Relaxed structures: R-3m Ti5Al2C3(0001) on I-42d MgGeAs2(100)

8 cells of Ti5Al2C3(0001) on 1 of MgGeAs2(100), with [1-210] along [010]; the film is strained by +4.4% and −2.9% in the plane and −0.2% along its normal. The learned potential PET-MAD placed the film on the substrate, for up to three pairs of terminations. DFT then relaxed up to 6 Å on each side of the interface, with the rest of the substrate held and the rest of the film rigid, and the same atoms of each slab alone.

The interface (16 Al, 32 As, 24 C, 16 Ge, 16 Mg and 40 Ti atoms), relaxed in r2SCAN+rVV10:
144
Lattice="5.9442 0 0 0 11.0707 0 0 0 51.84" pbc="T T F"
Ge 5.195 6.564 6.782
As 1.996 1.575 8.31
As 5.16 4.82 8.383
As 0.971 6.608 8.552
As 4.222 9.341 8.564
Mg 0.305 10.849 8.573
Ge 2.981 0.026 9.893
Mg 0.186 2.727 9.852
Mg 3.047 5.483 9.879
Ge 5.836 8.231 10.074
As 1.452 9.689 11.271
As 4.361 1.4 11.405
As 4.523 6.864 11.539
As 1.506 4.16 11.582
Mg 0 0 12.941
Ge 2.972 2.768 12.941
Ge 0 5.535 12.941
Mg 2.972 8.303 12.941
As 4.458 4.152 14.28
As 1.633 1.384 14.427
As 1.339 6.919 14.427
As 4.458 9.687 14.574
Ge 2.972 0 15.913
Mg 0 2.768 15.913
Mg 2.972 5.535 15.913
Ge 0 8.303 15.913
As 1.486 9.687 17.252
As 4.311 1.384 17.399
As 4.605 6.919 17.399
As 1.486 4.152 17.546
Mg 0 0 18.885
Ge 2.972 2.768 18.885
Ge 0 5.535 18.885
Mg 2.972 8.303 18.885
As 4.458 4.152 20.224
As 1.633 1.384 20.371
As 1.339 6.919 20.371
As 4.458 9.687 20.518
Ge 2.972 0 21.857
Mg 0 2.768 21.857
Mg 2.972 5.535 21.857
Ge 0 8.303 21.857
As 1.486 9.687 23.196
As 4.311 1.384 23.343
As 4.605 6.919 23.343
As 1.486 4.152 23.49
Mg 0 0 24.829
Ge 2.972 2.768 24.829
Ge 0 5.535 24.829
Mg 2.972 8.303 24.829
As 4.369 4.283 26.117
As 1.325 6.888 26.29
As 4.311 9.809 26.409
As 1.845 1.251 26.517
Mg 5.892 2.743 27.447
Ge 5.665 8.199 27.483
Mg 2.767 5.514 27.846
Mg 3.439 9.797 28.771
Ge 2.341 1.35 29.087
As 5.12 1.057 29.302
Ge 3.64 3.482 29.256
As 4.28 7.121 29.31
As 0.908 4.258 29.386
As 0.921 9.192 29.355
Ti 0.759 0.142 31.224
Ti 3.751 0.192 31.343
Ti 5.229 2.904 31.318
Ti 3.713 5.625 31.327
Ti 2.302 8.458 31.316
Ti 5.233 8.456 31.322
Ti 2.208 2.928 31.369
Ti 0.741 5.679 31.365
C 0.749 1.961 32.396
C 3.73 1.975 32.41
C 2.229 4.752 32.434
C 5.208 4.757 32.392
C 0.777 7.547 32.38
C 3.749 7.492 32.414
C 2.25 10.274 32.365
C 5.232 10.306 32.377
Ti 2.236 1.052 33.677
Ti 5.226 1.061 33.68
Ti 0.751 3.827 33.705
Ti 3.726 3.82 33.694
Ti 2.251 6.598 33.681
Ti 5.216 6.608 33.686
Ti 0.769 9.38 33.665
Ti 3.741 9.373 33.677
C 0.761 0.145 34.968
C 3.733 0.145 34.974
C 2.243 2.912 34.975
C 5.215 2.913 34.976
C 0.76 5.686 34.974
C 3.734 5.689 34.977
C 2.25 8.456 34.969
C 5.223 8.457 34.97
Ti 0.761 1.98 36.044
Ti 3.733 1.98 36.044
Ti 2.247 4.747 36.044
Ti 5.219 4.747 36.044
Ti 0.761 7.515 36.044
Ti 3.733 7.515 36.044
Ti 2.247 10.283 36.044
Ti 5.219 10.283 36.044
Al 2.248 1.041 38.326
Al 5.22 1.041 38.326
Al 0.762 3.809 38.326
Al 3.734 3.809 38.326
Al 2.248 6.577 38.326
Al 5.22 6.577 38.326
Al 0.762 9.344 38.326
Al 3.734 9.344 38.326
Ti 0.767 1.987 40.573
Ti 3.739 1.987 40.573
Ti 2.253 4.755 40.573
Ti 5.225 4.755 40.573
Ti 0.767 7.523 40.573
Ti 3.739 7.523 40.573
Ti 2.253 10.29 40.573
Ti 5.225 10.29 40.573
C 0.766 0.143 41.713
C 3.738 0.143 41.713
C 2.252 2.911 41.713
C 5.224 2.911 41.713
C 0.766 5.678 41.713
C 3.738 5.678 41.713
C 2.252 8.446 41.713
C 5.224 8.446 41.713
Ti 2.252 1.069 42.863
Ti 5.225 1.069 42.863
Ti 0.766 3.837 42.863
Ti 3.738 3.837 42.863
Ti 2.252 6.605 42.863
Ti 5.225 6.605 42.863
Ti 0.766 9.372 42.863
Ti 3.738 9.372 42.863
Al 0.774 2.025 45.09
Al 3.746 2.025 45.09
Al 2.26 4.793 45.09
Al 5.232 4.793 45.09
Al 0.774 7.561 45.09
Al 3.746 7.561 45.09
Al 2.26 10.328 45.09
Al 5.232 10.328 45.09

The strained slab of R-3m Ti5Al2C3(0001) alone (16 Al, 24 C and 40 Ti atoms), relaxed in r2SCAN+rVV10:
80
Lattice="5.9442 0 0 0 11.0707 0 0 0 26.88" pbc="T T F"
Ti 0.755 0.147 6.57
Ti 3.727 0.147 6.57
Ti 2.241 2.914 6.57
Ti 5.213 2.914 6.57
Ti 0.755 5.682 6.57
Ti 3.727 5.682 6.57
Ti 2.241 8.45 6.57
Ti 5.213 8.45 6.57
C 0.755 1.973 7.583
C 3.727 1.973 7.583
C 2.241 4.741 7.583
C 5.213 4.741 7.583
C 0.755 7.509 7.583
C 3.727 7.509 7.583
C 2.241 10.276 7.583
C 5.213 10.276 7.583
Ti 2.241 1.058 8.914
Ti 5.213 1.058 8.914
Ti 0.755 3.826 8.914
Ti 3.727 3.826 8.914
Ti 2.241 6.594 8.914
Ti 5.213 6.594 8.914
Ti 0.755 9.361 8.914
Ti 3.727 9.361 8.914
C 0.755 0.14 10.192
C 3.727 0.14 10.192
C 2.241 2.908 10.192
C 5.213 2.908 10.192
C 0.755 5.676 10.192
C 3.727 5.676 10.192
C 2.241 8.443 10.192
C 5.213 8.443 10.192
Ti 0.755 1.97 11.26
Ti 3.727 1.97 11.26
Ti 2.241 4.738 11.26
Ti 5.213 4.738 11.26
Ti 0.755 7.506 11.26
Ti 3.727 7.506 11.26
Ti 2.241 10.273 11.26
Ti 5.213 10.273 11.26
Al 2.242 1.032 13.542
Al 5.214 1.032 13.542
Al 0.756 3.799 13.542
Al 3.728 3.799 13.542
Al 2.242 6.567 13.542
Al 5.214 6.567 13.542
Al 0.756 9.335 13.542
Al 3.728 9.335 13.542
Ti 0.76 1.978 15.79
Ti 3.733 1.978 15.79
Ti 2.247 4.745 15.79
Ti 5.219 4.745 15.79
Ti 0.76 7.513 15.79
Ti 3.733 7.513 15.79
Ti 2.247 10.281 15.79
Ti 5.219 10.281 15.79
C 0.76 0.134 16.929
C 3.732 0.134 16.929
C 2.246 2.901 16.929
C 5.218 2.901 16.929
C 0.76 5.669 16.929
C 3.732 5.669 16.929
C 2.246 8.437 16.929
C 5.218 8.437 16.929
Ti 2.246 1.06 18.079
Ti 5.218 1.06 18.079
Ti 0.76 3.828 18.079
Ti 3.732 3.828 18.079
Ti 2.246 6.595 18.079
Ti 5.218 6.595 18.079
Ti 0.76 9.363 18.079
Ti 3.732 9.363 18.079
Al 0.767 2.016 20.306
Al 3.739 2.016 20.306
Al 2.253 4.783 20.306
Al 5.226 4.783 20.306
Al 0.767 7.551 20.306
Al 3.739 7.551 20.306
Al 2.253 10.319 20.306
Al 5.226 10.319 20.306

The interface (16 Al, 32 As, 24 C, 16 Ge, 16 Mg and 40 Ti atoms), relaxed in r2SCAN+rVV10:
144
Lattice="5.9442 0 0 0 11.0707 0 0 0 51.84" pbc="T T F"
As 1.132 0.445 6.635
As 5.215 9.897 6.848
Ge 0.494 8.209 8.223
Ge 3.019 10.814 8.219
Mg 0.389 2.212 8.398
Mg 2.403 6.348 8.61
As 4.728 6.975 9.55
As 4.199 1.449 9.555
As 1.48 4.18 9.761
As 1.678 9.609 9.84
Mg 5.89 0.035 11.13
Ge 5.895 5.535 11.134
Ge 2.978 2.789 11.155
Mg 3.146 8.166 11.282
As 4.458 4.152 12.505
As 1.633 1.384 12.652
As 1.339 6.919 12.652
As 4.458 9.687 12.799
Ge 2.972 0 14.138
Mg 0 2.768 14.138
Mg 2.972 5.535 14.138
Ge 0 8.303 14.138
As 1.486 9.687 15.478
As 4.311 1.384 15.624
As 4.605 6.919 15.624
As 1.486 4.152 15.771
Mg 0 0 17.11
Ge 2.972 2.768 17.11
Ge 0 5.535 17.11
Mg 2.972 8.303 17.11
As 4.458 4.152 18.45
As 1.633 1.384 18.596
As 1.339 6.919 18.596
As 4.458 9.687 18.743
Ge 2.972 0 20.083
Mg 0 2.768 20.083
Mg 2.972 5.535 20.083
Ge 0 8.303 20.083
As 1.486 9.687 21.422
As 4.311 1.384 21.569
As 4.605 6.919 21.569
As 1.486 4.152 21.715
Mg 0 0 23.055
Ge 2.972 2.768 23.055
Ge 0 5.535 23.055
Mg 2.972 8.303 23.055
As 4.458 4.152 24.394
As 1.633 1.384 24.541
As 1.339 6.919 24.541
As 4.458 9.687 24.688
Ge 0.007 8.283 25.982
Ge 2.936 11.062 25.951
Mg 5.708 2.598 26.062
Mg 2.975 5.511 26.171
As 1.44 9.746 27.246
As 1.266 4.014 27.588
As 4.641 7.085 27.599
As 3.983 1.275 27.728
Mg 3.632 9.364 28.694
Mg 0.111 0.158 28.912
Ge 0.192 5.689 29.049
Ge 2.085 2.236 29.197
As 3.992 4.158 29.569
As 2.095 7.418 29.607
Ti 4.103 0.72 31.435
Ti 4.016 6.231 31.426
Ti 1.127 0.834 31.516
Ti 2.614 3.529 31.549
Ti 5.559 3.555 31.501
Ti 2.557 9.012 31.528
Ti 5.563 9.089 31.49
Ti 1.051 6.319 31.577
C 4.073 8.117 32.515
C 2.599 10.916 32.507
C 5.559 10.894 32.537
C 1.103 2.594 32.583
C 4.093 2.581 32.553
C 5.508 5.341 32.583
C 2.57 5.375 32.571
C 1.076 8.138 32.618
Ti 4.064 9.986 33.846
Ti 2.598 1.674 33.857
Ti 5.554 1.671 33.852
Ti 1.085 4.444 33.867
Ti 4.064 4.448 33.869
Ti 2.581 7.211 33.866
Ti 5.53 7.215 33.858
Ti 1.092 9.99 33.857
C 1.096 0.764 35.146
C 4.066 0.759 35.138
C 2.577 3.528 35.148
C 5.549 3.529 35.148
C 1.088 6.3 35.15
C 4.06 6.297 35.147
C 2.58 9.07 35.139
C 5.548 9.066 35.141
Ti 1.091 2.594 36.214
Ti 4.063 2.594 36.214
Ti 2.577 5.361 36.214
Ti 5.549 5.361 36.214
Ti 1.091 8.129 36.214
Ti 4.063 8.129 36.214
Ti 2.577 10.897 36.214
Ti 5.549 10.897 36.214
Al 2.578 1.655 38.496
Al 5.55 1.655 38.496
Al 1.092 4.423 38.496
Al 4.064 4.423 38.496
Al 2.578 7.191 38.496
Al 5.55 7.191 38.496
Al 1.092 9.958 38.496
Al 4.064 9.958 38.496
Ti 1.096 2.601 40.744
Ti 4.069 2.601 40.744
Ti 2.582 5.369 40.744
Ti 5.554 5.369 40.744
Ti 1.096 8.137 40.744
Ti 4.069 8.137 40.744
Ti 2.582 10.904 40.744
Ti 5.554 10.904 40.744
C 1.096 0.757 41.883
C 4.068 0.757 41.883
C 2.582 3.525 41.883
C 5.554 3.525 41.883
C 1.096 6.292 41.883
C 4.068 6.292 41.883
C 2.582 9.06 41.883
C 5.554 9.06 41.883
Ti 2.582 1.683 43.033
Ti 5.554 1.683 43.033
Ti 1.096 4.451 43.033
Ti 4.068 4.451 43.033
Ti 2.582 7.219 43.033
Ti 5.554 7.219 43.033
Ti 1.096 9.986 43.033
Ti 4.068 9.986 43.033
Al 1.103 2.639 45.26
Al 4.075 2.639 45.26
Al 2.589 5.407 45.26
Al 5.561 5.407 45.26
Al 1.103 8.174 45.26
Al 4.075 8.174 45.26
Al 2.589 10.942 45.26
Al 5.561 10.942 45.26
